Relaxed structures: F-43m GaN(110) on Pnma YScO3(100)

3 cells of GaN(110) on 1 of YScO3(100), with [1-1-2] along [001]; the film is strained by +1.3% and −1.6% in the plane and +0.4% along its normal. The learned potential PET-MAD placed the film on the substrate, for up to three pairs of terminations. DFT then relaxed up to 6 Å on each side of the interface, with the rest of the substrate held and the rest of the film rigid, and the same atoms of each slab alone.

The strained slab of F-43m GaN(110) alone (36 Ga and 36 N atoms), relaxed in r2SCAN+rVV10:
72
Lattice="5.4169 0 0 0 7.8883 0 0 0 30.72" pbc="T T F"
N 2.561 2.214 6.58
N 4.367 4.843 6.58
N 0.756 7.473 6.58
Ga 0.924 1.406 6.803
Ga 2.73 4.035 6.803
Ga 4.535 6.665 6.803
Ga 3.471 1.531 8.148
Ga 5.277 4.16 8.148
Ga 1.665 6.79 8.148
N 5.268 2.216 8.185
N 1.656 4.846 8.185
N 3.462 7.475 8.185
Ga 0.757 1.534 9.799
N 2.573 2.207 9.78
Ga 2.562 4.164 9.799
N 4.378 4.836 9.78
Ga 4.368 6.793 9.799
N 0.767 7.465 9.78
Ga 3.46 1.539 11.369
N 5.275 2.212 11.376
Ga 5.265 4.169 11.369
N 1.664 4.842 11.376
Ga 1.654 6.798 11.369
N 3.47 7.471 11.376
Ga 0.753 1.539 12.963
N 2.57 2.21 12.963
Ga 2.559 4.168 12.963
N 4.375 4.84 12.963
Ga 4.364 6.798 12.963
N 0.764 7.469 12.963
Ga 3.461 1.539 14.559
N 5.278 2.21 14.559
Ga 5.267 4.168 14.559
N 1.667 4.84 14.559
Ga 1.656 6.798 14.559
N 3.472 7.469 14.559
Ga 0.753 1.539 16.155
N 2.57 2.21 16.155
Ga 2.559 4.168 16.155
N 4.375 4.84 16.155
Ga 4.364 6.798 16.155
N 0.764 7.469 16.155
Ga 3.461 1.539 17.751
N 5.278 2.21 17.751
Ga 5.267 4.168 17.751
N 1.667 4.84 17.751
Ga 1.656 6.798 17.751
N 3.472 7.469 17.751
Ga 0.753 1.539 19.347
N 2.57 2.21 19.347
Ga 2.559 4.168 19.347
N 4.375 4.84 19.347
Ga 4.364 6.798 19.347
N 0.764 7.469 19.347
Ga 3.469 1.532 20.917
N 5.285 2.204 20.944
Ga 5.274 4.162 20.917
N 1.674 4.833 20.944
Ga 1.663 6.791 20.917
N 3.479 7.463 20.944
N 2.562 2.212 22.533
N 4.367 4.841 22.533
N 0.756 7.471 22.533
Ga 0.765 1.528 22.573
Ga 2.571 4.157 22.573
Ga 4.377 6.787 22.573
Ga 3.634 1.4 23.909
Ga 0.023 4.03 23.909
Ga 1.829 6.659 23.909
N 5.268 2.211 24.137
N 1.657 4.841 24.137
N 3.463 7.47 24.137
